Relaxed structures: Fm-3m Co(100) on P-421c Pd4S(001)

4 cells of Co(100) on 1 of Pd4S(001), with [01-1] along [100]; the film is strained by +3.7% and +3.7% in the plane and −4.1% along its normal. The learned potential PET-MAD placed the film on the substrate, for up to three pairs of terminations. DFT then relaxed up to 6 Å on each side of the interface, with the rest of the substrate held and the rest of the film rigid, and the same atoms of each slab alone.

The interface (28 Co, 20 Pd and 5 S atoms), relaxed in r2SCAN+rVV10:
53
Lattice="5.1356 0 0 0 5.1356 0 0 0 38.4" pbc="T T F"
S 2.581 2.565 6.95
Pd 3.725 0.751 7.776
Pd 1.427 4.378 7.767
Pd 1.153 1.764 8.608
Pd 4.003 3.361 8.614
S 0.001 0.001 9.651
Pd 3.299 1.227 10.485
Pd 1.836 3.902 10.479
Pd 0.748 1.368 11.499
Pd 4.386 3.766 11.501
S 2.568 2.568 12.37
Pd 3.76 0.757 13.252
Pd 1.376 4.378 13.252
Pd 1.192 1.81 14.287
Pd 3.944 3.325 14.287
S 0.015 5.113 15.133
Pd 3.321 1.184 16.004
Pd 1.829 3.948 16.066
Pd 0.685 1.337 17.055
Pd 4.442 3.87 17.127
S 2.584 2.516 17.731
Pd 3.595 0.838 19.063
Pd 0.98 3.097 19.4
Pd 1.022 0.512 19.563
Pd 3.577 3.41 19.676
Co 2.296 1.892 21.387
Co 4.843 1.894 21.357
Co 2.274 4.519 21.459
Co 4.89 4.536 21.451
Co 1.002 3.198 23.03
Co 3.584 3.194 23.041
Co 1.002 0.671 23.076
Co 3.582 0.658 23.058
Co 2.294 1.938 24.711
Co 4.86 1.938 24.718
Co 2.292 4.495 24.698
Co 4.861 4.495 24.704
Co 1.009 0.649 26.368
Co 3.576 0.649 26.368
Co 1.009 3.217 26.368
Co 3.576 3.217 26.368
Co 2.293 1.933 28.048
Co 4.861 1.933 28.048
Co 2.293 4.501 28.048
Co 4.861 4.501 28.048
Co 1.009 0.649 29.728
Co 3.576 0.649 29.728
Co 1.009 3.217 29.728
Co 3.576 3.217 29.728
Co 2.293 1.933 31.408
Co 4.861 1.933 31.408
Co 2.293 4.501 31.408
Co 4.861 4.501 31.408

The strained slab of Fm-3m Co(100) alone (28 Co atoms), relaxed in r2SCAN+rVV10:
28
Lattice="5.1356 0 0 0 5.1356 0 0 0 24" pbc="T T F"
Co 2.286 1.937 7.038
Co 4.854 1.937 7.038
Co 2.286 4.505 7.038
Co 4.854 4.505 7.038
Co 1.002 0.653 8.659
Co 3.57 0.653 8.659
Co 1.002 3.221 8.659
Co 3.57 3.221 8.659
Co 2.286 1.937 10.327
Co 4.854 1.937 10.327
Co 2.286 4.505 10.327
Co 4.854 4.505 10.327
Co 1.002 0.653 12
Co 3.57 0.653 12
Co 1.002 3.221 12
Co 3.57 3.221 12
Co 2.286 1.937 13.68
Co 4.854 1.937 13.68
Co 2.286 4.505 13.68
Co 4.854 4.505 13.68
Co 1.002 0.653 15.36
Co 3.57 0.653 15.36
Co 1.002 3.221 15.36
Co 3.57 3.221 15.36
Co 2.286 1.937 17.04
Co 4.854 1.937 17.04
Co 2.286 4.505 17.04
Co 4.854 4.505 17.04

The interface (28 Co, 20 Pd and 5 S atoms), relaxed in r2SCAN+rVV10:
53
Lattice="5.1356 0 0 0 5.1356 0 0 0 38.4" pbc="T T F"
Pd 3.708 0.777 7.184
Pd 1.426 4.351 7.182
Pd 1.223 1.835 8.039
Pd 3.909 3.294 8.039
S 0 5.132 8.82
Pd 3.316 1.217 9.841
Pd 1.822 3.913 9.841
Pd 0.754 1.359 10.851
Pd 4.383 3.774 10.853
S 2.568 2.567 11.726
Pd 3.76 0.757 12.598
Pd 1.376 4.378 12.598
Pd 1.192 1.81 13.633
Pd 3.944 3.325 13.633
S 0 0 14.515
Pd 3.302 1.2 15.306
Pd 1.825 3.946 15.449
Pd 4.475 3.62 16.438
Pd 0.682 1.212 16.502
S 2.533 2.515 17.108
Pd 3.227 0.366 17.897
Pd 0.791 4.843 18.865
Pd 4.018 2.625 19.142
Pd 1.432 2.288 19.166
S 3.892 4.873 19.98
Co 0.131 1.1 21.152
Co 2.579 1.109 21.175
Co 0.161 3.592 21.223
Co 2.555 3.586 21.207
Co 3.922 2.336 22.806
Co 1.359 4.931 22.834
Co 3.929 4.919 22.841
Co 1.348 2.326 22.869
Co 0.064 1.059 24.514
Co 2.647 1.059 24.51
Co 0.068 3.626 24.503
Co 2.644 3.627 24.5
Co 1.356 2.343 26.164
Co 3.923 2.343 26.164
Co 1.356 4.911 26.164
Co 3.923 4.911 26.164
Co 0.072 1.059 27.844
Co 2.639 1.059 27.844
Co 0.072 3.627 27.844
Co 2.639 3.627 27.844
Co 1.356 2.343 29.524
Co 3.923 2.343 29.524
Co 1.356 4.911 29.524
Co 3.923 4.911 29.524
Co 0.072 1.059 31.204
Co 2.639 1.059 31.204
Co 0.072 3.627 31.204
Co 2.639 3.627 31.204

The slab of P-421c Pd4S(001) alone (20 Pd and 5 S atoms), relaxed in r2SCAN+rVV10:
25
Lattice="5.1356 0 0 0 5.1356 0 0 0 25.92" pbc="T T F"
Pd 3.708 0.777 6.588
Pd 1.426 4.351 6.586
Pd 1.223 1.835 7.443
Pd 3.909 3.294 7.443
S 0 5.132 8.224
Pd 3.316 1.217 9.245
Pd 1.822 3.913 9.245
Pd 0.754 1.359 10.255
Pd 4.383 3.774 10.257
S 2.568 2.567 11.131
Pd 3.76 0.757 12.002
Pd 1.376 4.378 12.002
Pd 1.192 1.81 13.037
Pd 3.944 3.325 13.037
S 0 0 13.919
Pd 3.316 1.192 14.807
Pd 1.817 3.94 14.808
Pd 0.745 1.367 15.808
Pd 4.387 3.763 15.807
S 2.566 2.566 16.712
Pd 3.755 0.749 17.634
Pd 1.373 4.378 17.636
Pd 1.201 1.816 18.536
Pd 3.929 3.311 18.536
S 5.131 5.132 19.322

The interface (28 Co, 20 Pd and 5 S atoms), relaxed in r2SCAN+rVV10:
53
Lattice="5.1356 0 0 0 5.1356 0 0 0 38.4" pbc="T T F"
Pd 1.194 1.847 6.897
Pd 3.968 3.285 6.909
S 0.015 0 7.516
Pd 3.381 1.124 8.436
Pd 1.771 3.993 8.448
Pd 0.793 1.371 9.541
Pd 4.358 3.753 9.552
S 2.569 2.567 10.415
Pd 3.763 0.766 11.281
Pd 1.383 4.374 11.284
Pd 1.192 1.81 12.315
Pd 3.944 3.325 12.315
S 0 0 13.197
Pd 3.325 1.192 14.079
Pd 1.81 3.944 14.079
Pd 4.38 3.718 15.093
Pd 0.733 1.282 15.214
S 2.573 2.516 15.931
Pd 3.497 0.616 16.813
Pd 1.257 4.037 17.003
Pd 3.84 3.231 17.907
Pd 0.877 1.431 18.056
S 5.122 4.73 19.073
Pd 3.33 0.997 19.517
Pd 1.756 3.331 19.74
Co 0.043 2.121 21.328
Co 0.042 4.732 21.315
Co 2.678 4.758 21.557
Co 2.734 2.104 21.661
Co 1.33 3.415 23.043
Co 1.313 0.841 23.064
Co 4.026 0.838 23.14
Co 4.027 3.443 23.076
Co 2.67 2.14 24.719
Co 2.669 4.693 24.718
Co 0.123 2.143 24.763
Co 0.131 4.691 24.775
Co 1.4 0.848 26.4
Co 3.968 0.848 26.4
Co 1.4 3.416 26.4
Co 3.968 3.416 26.4
Co 0.116 2.132 28.08
Co 2.684 2.132 28.08
Co 0.116 4.7 28.08
Co 2.684 4.7 28.08
Co 1.4 0.848 29.76
Co 3.968 0.848 29.76
Co 1.4 3.416 29.76
Co 3.968 3.416 29.76
Co 0.116 2.132 31.44
Co 2.684 2.132 31.44
Co 0.116 4.7 31.44
Co 2.684 4.7 31.44
